Relaxed point defects in AuAgSc2O4 (Pmmn)

Each is one defect in a periodic cell, named by the atoms that it adds and removes. Nearby atoms may have rearranged, and its site needn't be the most stable one. Unless it was free, the lattice is the bulk crystal's, which may come from another functional.

N in place of one O atom (Ag12Au12NO47Sc24, charge +1, atomic moments summing to 1.6 μB), loosely relaxed in r2SCAN:
96
Lattice="0 0 -11.12 9.6602 0 -5.56 0 -12.3225 0" pbc="T T T"
Sc 8.846 -6.148 -15.264
Sc 8.785 -0.053 -15.239
O 7.239 -5.176 -14.379
Ag 7.232 -3.097 -14.382
O 7.23 -1.006 -14.374
O 5.627 -11.337 -13.414
O 8.842 -11.336 -13.436
Ag 5.634 -9.243 -13.412
Ag 8.842 -9.238 -13.373
O 5.635 -7.154 -13.416
O 8.863 -7.148 -13.425
Sc 4.028 -6.145 -12.529
Sc 7.245 -6.149 -12.526
Sc 4.022 -0.012 -12.527
Sc 7.235 -0.013 -12.516
O 2.414 -5.109 -11.568
O 5.636 -5.113 -11.566
O 8.855 -5.11 -11.568
Au 2.401 -3.076 -11.556
Au 5.627 -3.081 -11.563
Au 8.854 -3.079 -11.583
O 5.626 -1.044 -11.562
O 8.858 -1.043 -11.585
O 2.401 -1.033 -11.548
O 4.016 -11.277 -10.66
O 7.246 -11.272 -10.675
N 0.808 -11.054 -10.702
Au 0.813 -9.196 -10.681
Au 4.041 -9.239 -10.667
Au 7.247 -9.238 -10.673
O 0.807 -7.208 -10.669
O 4.021 -7.208 -10.669
O 7.247 -7.211 -10.674
Sc 5.654 -12.301 -9.711
Sc 8.849 -12.305 -9.732
Sc 2.429 -6.152 -9.704
Sc 5.642 -6.179 -9.712
Sc 8.855 -6.185 -9.715
Sc 2.49 -0.05 -9.677
O 0.809 -0.951 -8.861
O 4.034 -5.17 -8.82
O 7.253 -5.174 -8.822
O 0.808 -5.146 -8.825
Ag 0.803 -3.051 -8.818
Ag 4.042 -3.092 -8.825
Ag 7.253 -3.085 -8.832
O 4.048 -1.003 -8.81
O 7.254 -0.991 -8.822
O 8.881 -11.357 -7.856
O 2.431 -11.335 -7.872
O 5.642 -11.334 -7.853
Ag 8.845 -9.258 -7.894
Ag 5.637 -9.242 -7.854
O 5.637 -7.154 -7.857
O 8.862 -7.164 -7.853
O 2.413 -7.147 -7.865
Ag 2.448 -9.236 -7.823
Sc 0.805 -12.315 -6.969
Sc 0.806 -6.138 -6.967
Sc 4.028 -6.143 -6.965
Sc 7.245 -6.149 -6.968
Sc 4.036 -0.017 -6.952
Sc 7.245 -0.014 -6.969
O 2.417 -5.112 -6.007
O 5.64 -5.114 -6.006
O 8.859 -5.109 -6.009
Au 2.412 -3.079 -6.018
Au 5.645 -3.082 -6.005
Au 8.87 -3.077 -5.995
O 2.41 -1.042 -6.022
O 5.645 -1.045 -6
O 8.871 -1.034 -5.99
O 0.804 -11.272 -5.12
O 4.026 -11.272 -5.112
O 7.259 -11.28 -5.099
Au 0.805 -9.239 -5.116
Au 4.028 -9.238 -5.111
Au 7.23 -9.242 -5.105
O 0.807 -7.211 -5.119
O 4.026 -7.211 -5.115
O 7.255 -7.21 -5.109
Sc 2.42 -12.302 -4.172
Sc 5.618 -12.301 -4.152
Sc 2.417 -6.185 -4.155
Sc 5.632 -6.182 -4.153
O 0.806 -5.18 -3.269
O 4.021 -5.174 -3.263
Ag 0.802 -3.104 -3.277
Ag 4.021 -3.084 -3.271
O 0.805 -1.017 -3.309
O 4.016 -0.988 -3.26
O 2.384 -11.351 -2.291
Ag 2.428 -9.255 -2.322
O 2.412 -7.163 -2.292
Sc 0.805 -0.131 -1.485
Sc 0.807 -6.129 -1.423

N in place of one O atom (Ag12Au12NO47Sc24, atomic moments summing to 0.8 μB), loosely relaxed in r2SCAN:
96
Lattice="0 0 -11.12 9.6602 0 -5.56 0 -12.3225 0" pbc="T T T"
Sc 8.856 -6.164 -15.271
Sc 8.829 -12.32 -15.239
O 7.241 -5.174 -14.381
Ag 7.239 -3.09 -14.386
O 7.218 -1.009 -14.365
O 5.636 -11.333 -13.416
O 8.845 -11.336 -13.39
Ag 5.632 -9.244 -13.412
Ag 8.853 -9.244 -13.399
O 5.636 -7.155 -13.417
O 8.858 -7.151 -13.421
Sc 4.028 -6.143 -12.532
Sc 7.246 -6.149 -12.529
Sc 4.029 -0.016 -12.533
Sc 7.24 -0.027 -12.522
O 2.421 -5.108 -11.57
O 5.637 -5.117 -11.566
O 8.856 -5.12 -11.565
Au 2.421 -3.077 -11.569
Au 5.634 -3.085 -11.563
Au 8.858 -3.087 -11.567
O 5.629 -1.053 -11.56
O 8.856 -1.055 -11.565
O 2.42 -1.044 -11.566
O 4.039 -11.27 -10.677
O 7.247 -11.279 -10.669
N 0.768 -11.154 -10.686
Au 0.8 -9.227 -10.679
Au 4.04 -9.236 -10.675
Au 7.245 -9.246 -10.668
O 0.803 -7.187 -10.674
O 4.023 -7.204 -10.674
O 7.246 -7.214 -10.674
Sc 2.425 -12.296 -9.72
Sc 5.64 -12.308 -9.712
Sc 8.86 -12.312 -9.713
Sc 2.415 -6.164 -9.711
Sc 5.638 -6.179 -9.712
Sc 8.855 -6.185 -9.712
O 0.806 -5.158 -8.819
O 4.029 -5.166 -8.823
O 7.248 -5.174 -8.825
Ag 0.802 -3.065 -8.825
Ag 4.023 -3.075 -8.837
Ag 7.247 -3.085 -8.83
O 0.81 -0.973 -8.832
O 4.017 -0.985 -8.832
O 7.249 -0.995 -8.82
O 2.419 -11.332 -7.857
O 5.638 -11.335 -7.857
O 8.866 -11.34 -7.857
Ag 5.635 -9.244 -7.853
Ag 8.862 -9.246 -7.864
O 5.637 -7.153 -7.857
O 8.86 -7.154 -7.852
O 2.416 -7.15 -7.863
Ag 2.423 -9.24 -7.835
Sc 0.806 -6.144 -6.97
Sc 4.027 -6.144 -6.969
Sc 7.247 -6.143 -6.969
Sc 0.804 -0.016 -6.966
Sc 4.027 -0.022 -6.971
Sc 7.249 -0.014 -6.967
O 2.417 -5.119 -6.006
O 5.638 -5.116 -6.006
O 8.853 -5.101 -6.009
Au 2.417 -3.086 -6.017
Au 5.64 -3.083 -6.008
Au 8.866 -3.064 -6
O 2.418 -1.053 -6.017
O 5.641 -1.05 -6.008
O 8.87 -1.025 -5.997
O 0.808 -11.276 -5.116
O 4.03 -11.279 -5.121
O 7.238 -11.275 -5.11
Au 0.803 -9.245 -5.117
Au 4.03 -9.246 -5.121
Au 7.232 -9.24 -5.109
O 0.806 -7.212 -5.117
O 4.028 -7.214 -5.118
O 7.25 -7.207 -5.114
Sc 2.42 -12.312 -4.161
Sc 5.633 -12.311 -4.15
Sc 2.418 -6.186 -4.152
Sc 5.635 -6.183 -4.153
O 0.807 -5.175 -3.271
O 4.025 -5.175 -3.268
Ag 0.807 -3.089 -3.28
Ag 4.024 -3.087 -3.273
O 0.813 -1.004 -3.289
O 4.026 -0.999 -3.266
O 2.433 -11.335 -2.32
Ag 2.426 -9.243 -2.301
O 2.413 -7.152 -2.293
Sc 0.807 -6.131 -1.409
Sc 0.831 -0.037 -1.431

N in place of one O atom (Ag24Au24NO95Sc48, charge -1), loosely relaxed in r2SCAN:
192
Lattice="-9.6602 0 -11.12 -9.6602 0 11.12 -9.6602 12.3225 0" pbc="T T T"
Au -12.093 3.086 -10.672
Sc -10.432 0.083 -9.73
Sc -13.684 6.147 -9.713
O -15.295 7.154 -8.822
Ag -18.516 9.249 -8.828
Ag -15.292 9.243 -8.83
O -18.515 11.333 -8.81
Ag -13.686 3.08 -7.851
Ag -10.45 3.083 -7.873
O -13.685 5.171 -7.858
O -10.474 0.993 -7.82
Sc -15.294 6.18 -6.967
Sc -12.075 6.179 -6.968
Sc -21.735 12.294 -6.975
Sc -18.514 12.305 -6.972
O -16.904 7.208 -6.007
O -13.686 7.208 -6.006
Au -20.126 9.241 -6
Au -16.903 9.24 -5.999
Au -13.679 9.241 -6.007
O -20.125 11.272 -5.995
O -16.904 11.272 -5.995
O -15.294 1.046 -5.117
O -12.075 1.047 -5.11
O -5.633 1.046 -5.11
O -8.854 1.051 -5.104
Au -15.295 3.078 -5.113
Au -12.073 3.079 -5.115
Au -8.854 3.082 -5.106
O -18.515 5.113 -5.115
O -15.295 5.111 -5.115
O -12.074 5.112 -5.114
O -8.855 5.116 -5.113
Sc -13.685 0.02 -4.152
Sc -10.464 0.021 -4.152
Sc -7.244 0.021 -4.152
Sc -4.023 0.02 -4.152
Sc -20.126 6.141 -4.153
Sc -16.905 6.142 -4.153
Sc -13.686 6.14 -4.154
Sc -10.466 6.143 -4.153
O -12.076 7.149 -3.264
O -21.737 7.152 -3.268
O -18.516 7.153 -3.272
O -15.293 7.152 -3.268
O -8.856 7.152 -3.265
Ag -21.735 9.244 -3.271
Ag -18.516 9.244 -3.271
Ag -15.294 9.244 -3.27
Ag -12.076 9.24 -3.268
O -24.947 11.328 -3.266
O -21.732 11.334 -3.261
O -18.514 11.333 -3.257
O -15.296 11.334 -3.261
O -12.082 11.327 -3.267
O -16.878 0.995 -2.327
O -13.679 0.995 -2.301
O -10.463 0.998 -2.296
O -7.245 0.998 -2.296
O -4.029 0.995 -2.301
Ag -16.918 3.084 -2.262
Ag -13.689 3.083 -2.292
Ag -10.463 3.084 -2.292
Ag -7.245 3.085 -2.291
O -20.124 5.179 -2.294
O -16.908 5.179 -2.294
O -13.685 5.173 -2.296
O -10.464 5.173 -2.296
O -7.247 5.174 -2.296
Sc -21.735 6.182 -1.408
Sc -18.516 6.191 -1.4
Sc -15.296 6.182 -1.408
Sc -12.075 6.179 -1.407
Sc -8.856 6.186 -1.407
Sc -24.96 12.312 -1.407
Sc -21.736 12.315 -1.408
Sc -18.514 12.315 -1.408
Sc -15.292 12.315 -1.408
Sc -12.069 12.311 -1.407
O -20.136 7.224 -0.452
O -16.895 7.224 -0.452
Au -23.34 9.243 -0.453
Au -13.689 9.243 -0.453
Au -20.128 9.254 -0.452
Au -10.472 9.25 -0.453
O -26.554 11.279 -0.452
O -23.336 11.275 -0.452
O -13.693 11.275 -0.452
O -10.475 11.28 -0.452
O -23.349 7.21 -0.447
O -13.682 7.21 -0.448
O -10.466 7.213 -0.447
O -7.245 7.212 -0.447
Au -16.901 9.254 -0.45
O -20.122 11.285 -0.447
O -16.907 11.285 -0.447
N -18.515 1.095 0.447
O -15.254 1.053 0.439
O -12.07 1.051 0.446
O -8.855 1.058 0.446
O -5.639 1.051 0.448
O -2.455 1.054 0.438
Au -15.278 3.086 0.446
Au -12.07 3.083 0.448
Au -8.855 3.089 0.45
O -21.734 5.123 0.446
O -15.295 5.123 0.446
O -12.073 5.117 0.447
O -8.855 5.122 0.446
O -5.637 5.117 0.447
O -18.515 5.163 0.444
Au -18.515 3.078 0.453
Au -5.64 3.083 0.452
Sc -13.689 0.004 1.411
Sc -10.465 0.024 1.408
Sc -7.245 0.024 1.408
Sc -4.02 0.004 1.411
Sc -16.938 0.082 1.39
Sc -13.685 6.148 1.407
Sc -20.117 6.153 1.402
Sc -16.913 6.154 1.402
Sc -10.465 6.152 1.407
Sc -7.245 6.151 1.407
O -21.739 7.154 2.299
O -18.515 7.166 2.307
O -15.29 7.155 2.299
O -12.074 7.154 2.298
O -8.854 7.158 2.297
Ag -21.734 9.243 2.293
Ag -15.295 9.243 2.293
Ag -12.076 9.244 2.291
Ag -18.516 9.252 2.293
O -24.936 11.328 2.305
O -21.723 11.331 2.297
O -18.515 11.337 2.292
O -15.307 11.33 2.298
O -12.093 11.329 2.305
Ag -16.917 3.084 3.243
O -16.895 0.993 3.299
O -13.681 0.991 3.265
O -10.463 0.997 3.262
O -7.246 0.997 3.262
O -4.028 0.991 3.265
Ag -13.686 3.08 3.269
Ag -10.464 3.085 3.27
Ag -7.245 3.085 3.27
O -20.124 5.179 3.26
O -16.905 5.179 3.259
O -13.684 5.172 3.262
O -10.464 5.175 3.262
O -7.245 5.175 3.262
Sc -24.955 12.294 4.145
Sc -18.515 12.309 4.149
Sc -18.515 6.182 4.151
Sc -15.295 6.179 4.152
Sc -12.075 6.18 4.153
Sc -8.854 6.181 4.152
Sc -21.733 12.31 4.151
Sc -15.296 12.309 4.151
O -20.127 7.208 5.116
O -16.903 7.208 5.116
O -13.684 7.208 5.114
O -10.465 7.208 5.113
Au -20.124 9.241 5.103
Au -16.904 9.241 5.107
Au -13.688 9.241 5.113
O -23.336 11.273 5.117
O -20.124 11.271 5.099
O -16.906 11.272 5.1
O -13.693 11.273 5.117
O -12.075 1.046 6.003
O -8.854 1.047 6
Au -15.296 3.078 6.009
Au -12.075 3.078 6.006
Au -8.855 3.078 6.006
O -15.296 5.112 6.006
O -12.076 5.111 6.005
Sc -10.459 0.002 6.97
Sc -7.25 0.002 6.97
Sc -16.905 6.144 6.967
Sc -13.685 6.14 6.966
O -18.514 11.328 7.837
O -15.294 7.15 7.856
Ag -18.516 9.243 7.852
Ag -15.291 9.241 7.852
O -10.492 0.995 8.793
Ag -13.685 3.083 8.829
O -13.686 5.173 8.824
Ag -10.458 3.084 8.861
Sc -15.296 6.179 9.713
Sc -8.855 0.05 9.751
Au -16.896 9.25 10.667
